Relaxed surfaces of BiScSe3 (P21/m)

Miller indices refer to the conventional cell with roughly a = 6.8 Å, b = 4.0 Å, c = 10.9 Å, beta = 103.0°. A slab's termination, or an adsorbate's site, needn't be the most stable one. Unless it was free, the lattice is the bulk crystal's, which may come from another functional.

A (10-1) slab (4 Bi, 4 Sc and 12 Se atoms), relaxed in r2SCAN+rVV10:
20
Lattice="3.9747 0 0 0 11.3595 0 0 0 24.6997" pbc="T T F"
Se 2.981 8.048 7.319
Se 0.994 0.707 7.544
Sc 0.994 6.369 8.042
Se 2.981 4.554 8.172
Bi 0.994 9.648 9.136
Bi 2.981 1.677 9.253
Se 0.994 6.915 10.595
Sc 2.981 5.109 10.863
Se 2.981 10.658 10.859
Se 0.994 3.212 11.166
Se 2.981 5.249 13.533
Sc 0.994 3.352 13.837
Se 0.994 9.162 13.841
Se 2.981 1.546 14.105
Bi 0.994 6.783 15.447
Bi 2.981 10.172 15.563
Se 0.994 3.906 16.527
Sc 2.981 2.091 16.657
Se 2.981 7.753 17.155
Se 0.994 0.412 17.38

A (10-1) slab with O added as an adsorbate (8 Bi, 1 O, 8 Sc and 24 Se atoms), relaxed in r2SCAN+rVV10 with the first 24 atoms held:
41
Lattice="7.9494 0 0 0 11.3595 0 0 0 24.6997" pbc="T T F"
Se 2.981 8.048 6.069
Se 6.956 8.048 6.069
Se 0.994 0.707 6.294
Se 4.968 0.707 6.294
Sc 0.994 6.369 6.792
Sc 4.968 6.369 6.792
Se 2.981 4.554 6.922
Se 6.956 4.554 6.922
Bi 0.994 9.648 7.886
Bi 4.968 9.648 7.886
Bi 2.981 1.677 8.003
Bi 6.956 1.677 8.003
Se 0.994 6.915 9.345
Se 4.968 6.915 9.345
Sc 2.981 5.109 9.613
Sc 6.956 5.109 9.613
Se 2.981 10.658 9.609
Se 6.956 10.658 9.609
Se 0.994 3.212 9.916
Se 4.968 3.212 9.916
Se 2.981 5.249 12.283
Se 6.956 5.249 12.283
Se 0.994 9.162 12.591
Se 4.968 9.162 12.591
Sc 4.967 3.335 12.625
Sc 0.996 3.379 12.598
Se 2.941 1.567 12.954
Se 6.998 1.568 12.955
Bi 0.993 6.767 14.184
Bi 4.97 6.772 14.171
Bi 2.973 10.128 14.32
Bi 6.961 10.134 14.32
Se 4.97 3.921 15.293
Se 0.997 4.068 15.269
Sc 2.9 2.123 15.505
Sc 7.033 2.127 15.504
Se 2.98 7.751 15.898
Se 6.958 7.754 15.9
O 0.993 1.386 16.033
Se 4.97 0.526 16.194
Se 0.99 10.924 16.487

A (10-1) slab with O added as an adsorbate (8 Bi, 1 O, 8 Sc and 24 Se atoms), relaxed in r2SCAN+rVV10 with the first 24 atoms held:
41
Lattice="7.9494 0 0 0 11.3595 0 0 0 24.6997" pbc="T T F"
Se 2.981 8.048 6.069
Se 6.956 8.048 6.069
Se 0.994 0.707 6.294
Se 4.968 0.707 6.294
Sc 0.994 6.369 6.792
Sc 4.968 6.369 6.792
Se 2.981 4.554 6.922
Se 6.956 4.554 6.922
Bi 0.994 9.648 7.886
Bi 4.968 9.648 7.886
Bi 2.981 1.677 8.003
Bi 6.956 1.677 8.003
Se 0.994 6.915 9.345
Se 4.968 6.915 9.345
Sc 2.981 5.109 9.613
Sc 6.956 5.109 9.613
Se 2.981 10.658 9.609
Se 6.956 10.658 9.609
Se 0.994 3.212 9.916
Se 4.968 3.212 9.916
Se 2.981 5.249 12.283
Se 6.956 5.249 12.283
Se 0.994 9.162 12.591
Se 4.968 9.162 12.591
Sc 1.022 3.349 12.611
Sc 4.951 3.382 12.569
Se 3.006 1.537 12.875
Se 6.957 1.578 12.902
Bi 0.984 6.838 14.193
Bi 4.988 6.815 14.2
Bi 3.032 10.151 14.234
Bi 6.94 10.288 14.403
Se 1.051 3.846 15.294
Se 4.926 4.021 15.309
Sc 6.863 2.297 15.415
Sc 3.089 2.068 15.466
Se 2.991 7.778 15.894
Se 6.954 7.793 15.914
Se 5.127 0.366 16.17
O 1.991 0.69 16.187
Se 0.262 0.363 16.633

A (10-1) slab with O added as an adsorbate (8 Bi, 1 O, 8 Sc and 24 Se atoms), relaxed in r2SCAN+rVV10 with the first 24 atoms held:
41
Lattice="7.9494 0 0 0 11.3595 0 0 0 24.6997" pbc="T T F"
Se 2.981 8.048 6.069
Se 6.956 8.048 6.069
Se 0.994 0.707 6.294
Se 4.968 0.707 6.294
Sc 0.994 6.369 6.792
Sc 4.968 6.369 6.792
Se 2.981 4.554 6.922
Se 6.956 4.554 6.922
Bi 0.994 9.648 7.886
Bi 4.968 9.648 7.886
Bi 2.981 1.677 8.003
Bi 6.956 1.677 8.003
Se 0.994 6.915 9.345
Se 4.968 6.915 9.345
Sc 2.981 5.109 9.613
Sc 6.956 5.109 9.613
Se 2.981 10.658 9.609
Se 6.956 10.658 9.609
Se 0.994 3.212 9.916
Se 4.968 3.212 9.916
Se 2.981 5.249 12.283
Se 6.956 5.249 12.283
Se 0.994 9.162 12.591
Se 4.968 9.162 12.591
Sc 1.001 3.38 12.584
Sc 4.962 3.378 12.584
Se 2.98 1.561 12.867
Se 6.957 1.575 12.938
Bi 1.004 6.883 14.184
Bi 4.957 6.881 14.186
Bi 6.958 10.217 14.322
Bi 2.98 10.288 14.371
Se 0.997 3.939 15.311
Se 4.964 3.931 15.312
Sc 2.979 2.208 15.436
Sc 6.959 2.296 15.45
Se 2.981 7.804 15.922
Se 6.956 7.804 15.897
O 3.005 0.458 16.016
Se 0.241 0.263 16.647
Se 5.764 0.265 16.664

A (10-1) slab with O added as an adsorbate (8 Bi, 1 O, 8 Sc and 24 Se atoms), relaxed in r2SCAN+rVV10 with the first 24 atoms held:
41
Lattice="7.9494 0 0 0 11.3595 0 0 0 24.6997" pbc="T T F"
Se 2.981 8.048 6.069
Se 6.956 8.048 6.069
Se 0.994 0.707 6.294
Se 4.968 0.707 6.294
Sc 0.994 6.369 6.792
Sc 4.968 6.369 6.792
Se 2.981 4.554 6.922
Se 6.956 4.554 6.922
Bi 0.994 9.648 7.886
Bi 4.968 9.648 7.886
Bi 2.981 1.677 8.003
Bi 6.956 1.677 8.003
Se 0.994 6.915 9.345
Se 4.968 6.915 9.345
Sc 2.981 5.109 9.613
Sc 6.956 5.109 9.613
Se 2.981 10.658 9.609
Se 6.956 10.658 9.609
Se 0.994 3.212 9.916
Se 4.968 3.212 9.916
Se 2.981 5.249 12.283
Se 6.956 5.249 12.283
Se 0.994 9.162 12.591
Se 4.968 9.162 12.591
Sc 0.994 3.354 12.602
Sc 4.968 3.366 12.559
Se 2.974 1.564 12.901
Se 6.962 1.564 12.899
Bi 4.968 6.839 14.119
Bi 0.994 6.746 14.224
Bi 2.922 10.128 14.367
Bi 7.015 10.127 14.368
Se 0.993 3.927 15.33
Se 4.969 4.015 15.27
Sc 3.103 2.188 15.415
Sc 6.833 2.186 15.414
O 0.993 10.528 15.739
Se 3.001 7.723 15.896
Se 6.936 7.722 15.896
Se 4.968 0.476 16.205
Se 0.994 0.846 16.472

A (10-1) slab (8 Bi, 8 Sc and 24 Se atoms), relaxed in r2SCAN+rVV10 with the first 24 atoms held:
40
Lattice="7.9494 0 0 0 11.3595 0 0 0 24.6997" pbc="T T F"
Se 2.981 8.048 6.069
Se 6.956 8.048 6.069
Se 0.994 0.707 6.294
Se 4.968 0.707 6.294
Sc 0.994 6.369 6.792
Sc 4.968 6.369 6.792
Se 2.981 4.554 6.922
Se 6.956 4.554 6.922
Bi 0.994 9.648 7.886
Bi 4.968 9.648 7.886
Bi 2.981 1.677 8.003
Bi 6.956 1.677 8.003
Se 0.994 6.915 9.345
Se 4.968 6.915 9.345
Sc 2.981 5.109 9.613
Sc 6.956 5.109 9.613
Se 2.981 10.658 9.609
Se 6.956 10.658 9.609
Se 0.994 3.212 9.916
Se 4.968 3.212 9.916
Se 2.981 5.249 12.283
Se 6.956 5.249 12.283
Se 0.994 9.162 12.591
Se 4.968 9.162 12.591
Sc 0.993 3.36 12.583
Sc 4.968 3.357 12.586
Se 2.98 1.549 12.854
Se 6.956 1.549 12.854
Bi 0.993 6.794 14.202
Bi 4.967 6.79 14.208
Bi 2.984 10.18 14.304
Bi 6.954 10.18 14.303
Se 0.994 3.904 15.277
Se 4.969 3.905 15.28
Sc 2.979 2.091 15.408
Sc 6.958 2.091 15.408
Se 2.98 7.765 15.908
Se 6.954 7.766 15.907
Se 0.994 0.408 16.128
Se 4.969 0.405 16.126

A (10-1) slab with S added as an adsorbate (8 Bi, 1 S, 8 Sc and 24 Se atoms), relaxed in r2SCAN+rVV10 with the first 24 atoms held:
41
Lattice="7.9494 0 0 0 11.3595 0 0 0 24.6997" pbc="T T F"
Se 2.981 8.048 6.069
Se 6.956 8.048 6.069
Se 0.994 0.707 6.294
Se 4.968 0.707 6.294
Sc 0.994 6.369 6.792
Sc 4.968 6.369 6.792
Se 2.981 4.554 6.922
Se 6.956 4.554 6.922
Bi 0.994 9.648 7.886
Bi 4.968 9.648 7.886
Bi 2.981 1.677 8.003
Bi 6.956 1.677 8.003
Se 0.994 6.915 9.345
Se 4.968 6.915 9.345
Sc 2.981 5.109 9.613
Sc 6.956 5.109 9.613
Se 2.981 10.658 9.609
Se 6.956 10.658 9.609
Se 0.994 3.212 9.916
Se 4.968 3.212 9.916
Se 2.981 5.249 12.283
Se 6.956 5.249 12.283
Se 0.994 9.162 12.591
Se 4.968 9.162 12.591
Sc 0.994 3.323 12.604
Sc 4.969 3.322 12.63
Se 2.972 1.57 13.041
Se 6.966 1.571 13.042
Bi 0.993 6.801 14.158
Bi 4.968 6.652 14.291
Bi 3.071 10.166 14.262
Bi 6.865 10.166 14.263
Se 0.995 4.027 15.168
Se 4.969 3.922 15.379
Sc 2.885 2.176 15.681
Sc 7.054 2.178 15.681
Se 2.982 7.741 15.9
Se 6.954 7.741 15.9
Se 0.995 0.135 16.173
Se 4.97 0.465 16.189
S 0.992 1.844 17.569

A (10-1) slab with S added as an adsorbate (8 Bi, 1 S, 8 Sc and 24 Se atoms), relaxed in r2SCAN+rVV10 with the first 24 atoms held:
41
Lattice="7.9494 0 0 0 11.3595 0 0 0 24.6997" pbc="T T F"
Se 2.981 8.048 6.069
Se 6.956 8.048 6.069
Se 0.994 0.707 6.294
Se 4.968 0.707 6.294
Sc 0.994 6.369 6.792
Sc 4.968 6.369 6.792
Se 2.981 4.554 6.922
Se 6.956 4.554 6.922
Bi 0.994 9.648 7.886
Bi 4.968 9.648 7.886
Bi 2.981 1.677 8.003
Bi 6.956 1.677 8.003
Se 0.994 6.915 9.345
Se 4.968 6.915 9.345
Sc 2.981 5.109 9.613
Sc 6.956 5.109 9.613
Se 2.981 10.658 9.609
Se 6.956 10.658 9.609
Se 0.994 3.212 9.916
Se 4.968 3.212 9.916
Se 2.981 5.249 12.283
Se 6.956 5.249 12.283
Se 0.994 9.162 12.591
Se 4.968 9.162 12.591
Sc 0.993 3.34 12.604
Sc 4.967 3.351 12.562
Se 2.968 1.561 12.94
Se 6.965 1.561 12.937
Bi 4.967 6.815 14.058
Bi 0.992 6.725 14.185
Bi 2.927 10.091 14.416
Bi 6.996 10.087 14.395
Se 0.99 3.972 15.286
Se 4.969 4.028 15.279
Sc 3.105 2.216 15.45
Sc 6.827 2.209 15.449
Se 3.021 7.663 15.868
Se 6.913 7.664 15.865
Se 4.962 0.483 16.207
S 0.998 10.32 16.51
Se 0.992 1.18 16.764

A (10-1) slab with S added as an adsorbate (8 Bi, 1 S, 8 Sc and 24 Se atoms), relaxed in r2SCAN+rVV10 with the first 24 atoms held:
41
Lattice="7.9494 0 0 0 11.3595 0 0 0 24.6997" pbc="T T F"
Se 2.981 8.048 6.069
Se 6.956 8.048 6.069
Se 0.994 0.707 6.294
Se 4.968 0.707 6.294
Sc 0.994 6.369 6.792
Sc 4.968 6.369 6.792
Se 2.981 4.554 6.922
Se 6.956 4.554 6.922
Bi 0.994 9.648 7.886
Bi 4.968 9.648 7.886
Bi 2.981 1.677 8.003
Bi 6.956 1.677 8.003
Se 0.994 6.915 9.345
Se 4.968 6.915 9.345
Sc 2.981 5.109 9.613
Sc 6.956 5.109 9.613
Se 2.981 10.658 9.609
Se 6.956 10.658 9.609
Se 0.994 3.212 9.916
Se 4.968 3.212 9.916
Se 2.981 5.249 12.283
Se 6.956 5.249 12.283
Se 0.994 9.162 12.591
Se 4.968 9.162 12.591
Sc 0.993 3.312 12.52
Sc 4.966 3.372 12.668
Se 2.964 1.609 13.012
Se 6.966 1.609 13.012
Bi 4.97 6.851 14.2
Bi 0.998 6.966 14.198
Bi 2.99 10.253 14.305
Bi 6.953 10.253 14.303
Se 0.971 4.157 15.238
Se 4.964 3.907 15.357
Sc 2.922 2.137 15.66
Sc 7.013 2.134 15.661
Se 2.99 7.83 15.916
Se 6.952 7.829 15.914
Se 0.992 0.167 16.054
Se 4.965 0.435 16.216
S 1.004 3.154 17.2

A (10-1) slab with S added as an adsorbate (8 Bi, 1 S, 8 Sc and 24 Se atoms), relaxed in r2SCAN+rVV10 with the first 24 atoms held:
41
Lattice="7.9494 0 0 0 11.3595 0 0 0 24.6997" pbc="T T F"
Se 2.981 8.048 6.069
Se 6.956 8.048 6.069
Se 0.994 0.707 6.294
Se 4.968 0.707 6.294
Sc 0.994 6.369 6.792
Sc 4.968 6.369 6.792
Se 2.981 4.554 6.922
Se 6.956 4.554 6.922
Bi 0.994 9.648 7.886
Bi 4.968 9.648 7.886
Bi 2.981 1.677 8.003
Bi 6.956 1.677 8.003
Se 0.994 6.915 9.345
Se 4.968 6.915 9.345
Sc 2.981 5.109 9.613
Sc 6.956 5.109 9.613
Se 2.981 10.658 9.609
Se 6.956 10.658 9.609
Se 0.994 3.212 9.916
Se 4.968 3.212 9.916
Se 2.981 5.249 12.283
Se 6.956 5.249 12.283
Se 0.994 9.162 12.591
Se 4.968 9.162 12.591
Sc 1.002 3.391 12.561
Sc 4.964 3.369 12.606
Se 2.99 1.569 12.916
Se 6.953 1.582 12.9
Bi 0.989 6.867 14.172
Bi 4.969 6.893 14.183
Bi 6.98 10.253 14.35
Bi 2.937 10.229 14.352
Se 4.961 3.848 15.313
Se 1.01 4.022 15.32
Sc 7.057 2.265 15.427
Sc 2.897 2.221 15.458
Se 2.963 7.806 15.906
Se 6.967 7.815 15.901
Se 0.958 0.381 16.018
S 3.791 0.323 16.802
Se 6.031 0.301 16.86
